Relaxed structures: P-3m1 SrZn2P2(0001) on P42/nmc HfO2(101)

3 cells of SrZn2P2(0001) on 2 of HfO2(101), with [01-10] along [010]; the film is strained by +2.7% and +1.2% in the plane and −1.0% along its normal. The learned potential PET-MAD placed the film on the substrate, for up to three pairs of terminations. DFT then relaxed up to 6 Å on each side of the interface, with the rest of the substrate held and the rest of the film rigid, and the same atoms of each slab alone.

The strained slab of P-3m1 SrZn2P2(0001) alone (24 P, 12 Sr and 24 Zn atoms), relaxed in r2SCAN+rVV10:
60
Lattice="-7.1284 0 0 -3.5642 -6.265 0 0 0 40.32" pbc="T T F"
Zn -6.38 -5.441 7.297
Zn -2.816 -3.352 7.297
Zn -6.38 -1.264 7.297
P -8.761 -5.442 7.626
P -5.197 -3.353 7.626
P -1.632 -1.265 7.626
Sr -4.006 -5.44 9.668
Sr -7.571 -3.352 9.668
Sr -4.006 -1.264 9.668
P -6.387 -5.441 11.582
P -2.822 -3.353 11.582
P -6.387 -1.264 11.582
Zn -8.768 -5.441 12.232
Zn -5.204 -3.353 12.232
Zn -1.639 -1.264 12.232
Zn -6.381 -5.44 14.071
Zn -2.817 -3.352 14.071
Zn -6.381 -1.264 14.071
P -8.76 -5.44 14.726
P -5.196 -3.352 14.726
P -1.632 -1.264 14.726
Sr -4.01 -5.44 16.657
Sr -7.574 -3.352 16.657
Sr -4.01 -1.263 16.657
P -6.387 -5.438 18.589
P -2.823 -3.35 18.589
P -6.387 -1.262 18.589
Zn -8.768 -5.441 19.24
Zn -5.204 -3.353 19.24
Zn -1.639 -1.264 19.24
Zn -6.381 -5.44 21.08
Zn -2.817 -3.352 21.08
Zn -6.381 -1.264 21.08
P -8.76 -5.44 21.734
P -5.196 -3.352 21.734
P -1.632 -1.264 21.734
Sr -4.01 -5.44 23.665
Sr -7.574 -3.352 23.665
Sr -4.01 -1.263 23.665
P -6.387 -5.438 25.598
P -2.823 -3.35 25.598
P -6.387 -1.262 25.598
Zn -8.768 -5.441 26.249
Zn -5.204 -3.353 26.249
Zn -1.639 -1.264 26.249
Zn -6.381 -5.44 28.088
Zn -2.817 -3.352 28.088
Zn -6.381 -1.264 28.088
P -8.762 -5.441 28.739
P -5.198 -3.352 28.739
P -1.634 -1.264 28.739
Sr -4.018 -5.44 30.654
Sr -7.583 -3.352 30.654
Sr -4.018 -1.264 30.654
P -6.394 -5.44 32.693
P -2.83 -3.352 32.693
P -6.394 -1.264 32.693
Zn -8.774 -5.439 33.023
Zn -5.21 -3.351 33.023
Zn -1.646 -1.262 33.023
